Relaxed structures from a DFT study of a free-standing (100) film of 6 cation layers cut from rutile (P42/mnm) SnO2; 2×1 cell, with 1 × (O replaced by 2 F) on each face per 30 Å² cell

They can include metastable forms, forms that only their symmetry keeps from distorting, and reference structures, such as a clean host or a free molecule. Many lattices were held, and may come from another functional. Learned potentials proposed many of the starting structures, and made any amorphous part.

A film (4 F, 22 O and 12 Sn atoms), relaxed in r2SCAN+rVV10:
38
Lattice="6.4011 0 0 0 4.7479 0 0 0 28.7" pbc="T T F"
F 3.028 1.393 6.998
O 4.947 3.968 7.431
F 1.57 3.822 7.497
Sn 3.299 0.001 8.291
Sn 6.388 4.703 8.511
O 1.592 0.911 9.261
O 4.821 0.981 9.358
O 3.201 3.317 9.818
O 0.03 3.282 9.911
Sn 1.627 2.351 10.768
Sn 4.799 2.388 10.796
O 0.018 1.442 11.707
O 3.205 1.447 11.703
O 1.62 3.814 12.235
O 4.807 3.826 12.241
Sn 0.017 4.743 13.157
Sn 3.208 4.744 13.165
O 1.612 0.916 14.087
O 4.813 0.921 14.08
O 0.012 3.295 14.619
O 3.213 3.29 14.612
Sn 1.617 2.37 15.534
Sn 4.808 2.369 15.542
O 3.206 1.44 16.464
O 0.018 1.452 16.458
O 1.62 3.821 16.996
O 4.807 3.816 16.992
Sn 0.026 0.014 17.903
Sn 3.198 4.725 17.931
O 4.795 0.908 18.788
O 1.624 0.944 18.881
O 0.004 3.355 19.342
O 3.234 3.285 19.438
Sn 4.839 2.33 20.188
Sn 1.527 2.375 20.409
F 3.256 1.447 21.201
O 6.28 1.595 21.27
F 1.8 3.766 21.702
